Orthorhombic Rb2ZnPo2 from first principles

The starting structure is a guess, made by putting other elements into another crystal's structure, with its cell estimated from like compounds, by learned potentials and a fit to DFT's volumes.

How was it computed?
The geometry is from r2SCAN (VASP, 500 eV cutoff) under symmetry constraints. Single-point runs followed with the hybrid HSE06 (VASP). Values from PBEsol (VASP) follow a separate relaxation.

Computing times, on virtual CPUs of a shared Intel Xeon server
Method | k-points | One run
r2SCAN (VASP) | 6×6×6 | 11 min on 16 CPUs
PBEsol (VASP) | 6×6×6 | 2.5 min on 12 CPUs
TPSS (VASP) | 6×6×6 | 12 min on 8 CPUs
DD-RSH-CAM (VASP) | 3×3×3 | 11 min on 16 CPUs
HSE06 (VASP) | 3×3×3 | 11 min on 16 CPUs
One run is the wall time to compute the 10-atom cell from scratch, at fixed geometry with those k-points, plus any analysis of its bands, orbitals and charges, which differs between methods. One run of DD-RSH-CAM (VASP) leaves out the run for its permittivity.

Spin-orbit coupling splits the 6p bands of Po by 2 eV or more, so the gaps, masses and densities of states of a method without it are rough.

What does the calculation predict?
Band gap (eV): r2SCAN gives 1.72, HSE06 gives 1.96, PBEsol gives 1.23
Formation energy (eV/atom): r2SCAN gives −0.887, PBEsol gives −0.678
Volume per atom (Å³): r2SCAN gives 41.94, PBEsol gives 40.44
Harmonic-mean electron mass (m_e): r2SCAN gives 0.174, PBEsol gives 0.141

In r2SCAN the gap is direct; the valence edge is mainly Po p; the conduction edge is mainly Po s and Zn s.

What is known of its stability?
At 0 K, the machine-learned potential PET-MAD-S 1.6 finds no imaginary vibration at the zone centre.

Where are the atoms?
The crystal is orthorhombic (Ibam). Its primitive cell in POSCAR format:
Rb2ZnPo2
1.0
-3.8574 7.4816 3.6334
3.8574 -7.4816 3.6334
3.8574 7.4816 -3.6334
Zn Rb Po
2 4 4
Direct
0.75 0.75 0
0.25 0.25 0
0.8597 0.6838 0.5435
0.1403 0.3162 0.4565
0.6403 0.1838 0.8242
0.3597 0.8162 0.1758
0.6044 0.6868 0.2913
0.3956 0.3132 0.7087
0.8956 0.1868 0.0824
0.1044 0.8132 0.9176